Relaxed structures: Pnma SrSnO3(001) on F-43m BP(110)

1 cell of SrSnO3(001) on 3 of BP(110), with [100] along [1-1-2]; the film is strained by −3.0% and −3.0% in the plane and +2.4% along its normal. The learned potential PET-MAD placed the film on the substrate, for up to three pairs of terminations. DFT then relaxed up to 6 Å on each side of the interface, with the rest of the substrate held and the rest of the film rigid, and the same atoms of each slab alone.

The strained slab of Pnma SrSnO3(001) alone (42 O, 14 Sn and 14 Sr atoms), relaxed in r2SCAN+rVV10:
70
Lattice="3.201 4.527 0 -6.4021 4.527 0 0 0 33.6" pbc="T T F"
O 0.512 5.008 6.909
O -3.657 5.456 6.874
O -0.003 0.623 7.482
Sr 1.656 2.962 7.651
Sn -4.694 4.283 8.043
Sr -1.575 5.219 7.986
Sn -1.64 1.642 8.067
O -3.166 2.975 8.298
O -0.442 2.95 9.134
O -2.635 7.543 9.266
O -4.335 5.287 9.703
O 1.14 5.305 9.815
O -1.577 5.227 10.488
Sr -3.242 2.907 10.922
Sn 0.012 4.065 10.909
Sn -3.188 6.345 10.929
Sr 0.03 0.709 11.001
O 1.634 2.973 11.371
O -1.094 2.96 12.197
O -3.763 4.954 12.34
O -2.226 7.186 12.547
O 0.488 5.263 12.55
O -0.011 0.649 13.419
Sn -1.58 1.824 13.859
Sr 1.681 3.037 13.861
Sn -4.781 4.087 13.859
Sr -1.64 5.136 13.855
O -3.152 2.996 14.297
O -0.445 2.911 15.166
O -4.134 5.515 15.169
O 1.153 5.176 15.48
O -2.535 7.779 15.476
O -1.552 5.258 16.346
Sr 0.08 0.773 16.785
Sr -3.241 2.872 16.791
Sn 0.02 4.087 16.787
Sn -3.181 6.351 16.786
O 1.59 2.913 17.226
O -1.114 3.001 18.095
O -3.83 4.923 18.097
O 0.488 5.263 18.407
O -2.226 7.186 18.403
O -0.011 0.649 19.275
Sn -1.58 1.824 19.715
Sr 1.681 3.037 19.718
Sn -4.781 4.087 19.715
Sr -1.64 5.136 19.711
O -3.152 2.996 20.154
O -0.445 2.911 21.023
O -4.134 5.515 21.025
O 1.153 5.176 21.336
O -2.535 7.779 21.332
O -1.592 5.192 22.177
Sr -3.235 2.943 22.581
Sr 0.071 0.766 22.653
Sn 0.026 4.112 22.66
Sn -3.179 6.338 22.652
O 1.627 2.963 23.1
O -1.115 2.864 23.747
O -2.005 7.216 23.987
O -3.804 5.079 24.232
O 0.462 5.217 24.452
O -0.021 0.651 25.265
Sn -1.549 2.005 25.502
Sn -4.906 3.862 25.542
Sr 1.589 2.946 25.595
Sr -1.659 5.206 25.901
O -3.168 3.059 26.126
O -0.49 3.157 26.668
O -2.744 7.228 26.741

The interface (42 B, 42 O, 42 P, 14 Sn and 14 Sr atoms), relaxed in r2SCAN+rVV10:
154
Lattice="3.201 4.527 0 -6.4021 4.527 0 0 0 56" pbc="T T F"
P 0 1.087 7.019
P -3.201 5.614 7.019
P 0 5.614 7.019
B -1.599 2.029 7.49
B -4.801 6.556 7.49
B -1.599 6.556 7.49
B 0 0.004 8.738
B -3.201 4.531 8.738
B 0 4.531 8.738
P -4.801 3.427 8.76
P -1.6 3.427 8.76
P 1.601 3.427 8.76
P 0.001 1.128 10.358
B -1.599 2.262 10.371
P -3.2 5.655 10.358
P 0.001 5.655 10.358
B -4.801 6.789 10.371
B -1.6 6.789 10.371
B 0 0 11.964
P -4.802 3.395 11.964
P -1.601 3.395 11.964
P 1.601 3.395 11.964
B -3.201 4.527 11.964
B 0 4.527 11.964
P 0 1.132 13.565
B -1.6 2.264 13.565
B 1.6 2.263 13.565
P -3.201 5.659 13.565
P 0 5.659 13.565
B -1.601 6.79 13.565
B 0 0 15.165
P -4.802 3.395 15.165
P -1.601 3.395 15.165
P 1.601 3.395 15.165
B -3.201 4.527 15.165
B 0 4.527 15.165
P 0 1.132 16.766
B -1.6 2.264 16.766
B 1.6 2.263 16.766
P -3.201 5.659 16.766
P 0 5.659 16.766
B -1.601 6.79 16.766
B 0 0 18.366
P -4.802 3.395 18.366
P -1.601 3.395 18.366
P 1.601 3.395 18.366
B -3.201 4.527 18.366
B 0 4.527 18.366
P 0 1.132 19.967
B -1.6 2.264 19.967
B 1.6 2.263 19.967
P -3.201 5.659 19.967
P 0 5.659 19.967
B -1.601 6.79 19.967
B 0 0 21.567
P -4.802 3.395 21.567
P -1.601 3.395 21.567
P 1.601 3.395 21.567
B -3.201 4.527 21.567
B 0 4.527 21.567
B 1.601 2.268 23.149
P 0.002 1.137 23.172
B -1.595 2.271 23.177
P -3.209 5.652 23.176
P 0.005 5.664 23.174
B -1.608 6.784 23.164
P 1.61 3.394 24.735
B -0.011 0.011 24.782
P -1.589 3.418 24.779
B -3.211 4.499 24.783
B 0.018 4.542 24.782
P -1.623 7.912 24.759
B -1.633 6.726 26.325
B -4.787 6.775 26.289
P -0.003 1.179 26.387
B -1.583 2.319 26.393
P -3.234 5.607 26.404
P 0.025 5.693 26.386
P 1.625 3.329 27.845
P -1.694 7.899 27.808
B -0.018 0.05 27.986
P -1.541 3.483 28.026
B -3.294 4.41 28.012
B 0.169 4.592 28.011
O -1.915 7.147 29.221
O 0.472 5.253 29.255
O 0.1 0.624 29.405
Sn -1.366 2.004 30.18
Sn -4.316 4.316 30.325
Sr 2.062 3.238 30.608
Sr -1.364 5.326 30.624
O -2.855 3.093 31.005
O -0.141 3.04 31.661
O -3.815 5.692 31.815
O 1.547 5.327 31.91
O -2.209 8.022 31.945
O -1.171 5.501 32.983
Sr 0.419 1.007 33.31
Sn 0.402 4.309 33.29
Sn -2.806 6.611 33.349
Sr -2.855 3.11 33.39
O 1.969 3.168 33.759
O -0.704 3.242 34.63
O -3.432 5.186 34.664
O 0.879 5.512 34.931
O -1.839 7.43 34.934
O 0.379 0.895 35.803
Sn -1.191 2.07 36.243
Sr 2.067 3.286 36.245
Sn -4.392 4.334 36.243
Sr -1.249 5.381 36.239
O -2.763 3.242 36.682
O -0.061 3.156 37.553
O -3.745 5.766 37.55
O 1.541 5.418 37.86
O -2.143 8.028 37.864
O -1.163 5.505 38.73
Sr 0.466 1.022 39.169
Sr -2.85 3.117 39.175
Sn 0.409 4.334 39.171
Sn -2.792 6.597 39.171
O 1.98 3.159 39.61
O -0.72 3.246 40.481
O -3.438 5.165 40.479
O 0.879 5.512 40.787
O -1.839 7.43 40.791
O 0.379 0.895 41.659
Sn -1.191 2.07 42.099
Sr 2.067 3.286 42.102
Sn -4.392 4.334 42.099
Sr -1.249 5.381 42.095
O -2.763 3.242 42.538
O -0.061 3.156 43.41
O -3.745 5.766 43.407
O 1.541 5.418 43.716
O -2.143 8.028 43.72
O -1.149 5.524 44.578
Sr 0.455 1.005 45.036
Sr -2.88 3.079 44.952
Sn 0.406 4.334 45.042
Sn -2.789 6.594 45.041
O 1.971 3.146 45.496
O -0.763 3.107 46.154
O -3.558 5.083 46.153
O 0.843 5.447 46.746
O -1.884 7.374 46.747
O 0.23 0.683 47.779
Sn -1.194 2.181 47.881
Sn -4.284 4.364 47.88
Sr 1.997 3.18 48
Sr -1.207 5.443 48.338
O -2.983 2.927 48.558
O -0.154 3.382 49.005
O -3.499 5.745 49.006

The strained slab of Pnma SrSnO3(001) alone (42 O, 14 Sn and 14 Sr atoms), relaxed in r2SCAN+rVV10:
70
Lattice="3.201 4.527 0 -6.4021 4.527 0 0 0 33.6" pbc="T T F"
O 0.964 5.306 6.97
O -2.079 7.458 6.971
O 0.572 1.19 7.429
Sr 2.013 3.227 7.569
Sr -1.19 5.488 7.962
Sn -1.198 1.969 8.098
Sn -4.506 4.308 8.099
O -2.628 3.456 8.207
O -0.022 3.232 9.211
O -3.708 5.837 9.212
O 1.567 5.586 9.827
O -2.019 8.121 9.828
O -1.167 5.523 10.473
Sr -2.85 3.142 10.946
Sn 0.405 4.341 10.92
Sn -2.804 6.61 10.921
Sr 0.487 1.071 11.019
O 1.958 3.152 11.386
O -0.725 3.261 12.249
O -3.448 5.184 12.248
O 0.863 5.514 12.562
O -1.855 7.432 12.566
O 0.363 0.897 13.434
Sn -1.207 2.072 13.874
Sr 2.051 3.288 13.877
Sn -4.408 4.336 13.874
Sr -1.265 5.383 13.87
O -2.779 3.244 14.313
O -0.077 3.158 15.184
O -3.761 5.768 15.182
O 1.525 5.42 15.491
O -2.159 8.03 15.495
O -1.179 5.507 16.362
Sr 0.45 1.024 16.8
Sr -2.866 3.119 16.806
Sn 0.393 4.336 16.802
Sn -2.807 6.599 16.803
O 1.964 3.161 17.241
O -0.736 3.248 18.112
O -3.454 5.167 18.111
O 0.863 5.514 18.419
O -1.855 7.432 18.422
O 0.363 0.897 19.291
Sn -1.207 2.072 19.731
Sr 2.051 3.288 19.734
Sn -4.408 4.336 19.731
Sr -1.265 5.383 19.727
O -2.779 3.244 20.17
O -0.077 3.158 21.041
O -3.761 5.768 21.038
O 1.525 5.42 21.348
O -2.159 8.03 21.352
O -1.165 5.526 22.21
Sr -2.895 3.081 22.584
Sr 0.439 1.007 22.667
Sn 0.39 4.336 22.673
Sn -2.805 6.596 22.673
O 1.955 3.148 23.127
O -0.779 3.109 23.786
O -3.574 5.085 23.785
O 0.827 5.449 24.377
O -1.9 7.376 24.378
O 0.215 0.685 25.41
Sn -1.21 2.183 25.512
Sn -4.299 4.366 25.512
Sr 1.981 3.182 25.632
Sr -1.222 5.445 25.97
O -2.999 2.929 26.189
O -0.169 3.384 26.636
O -3.515 5.747 26.637
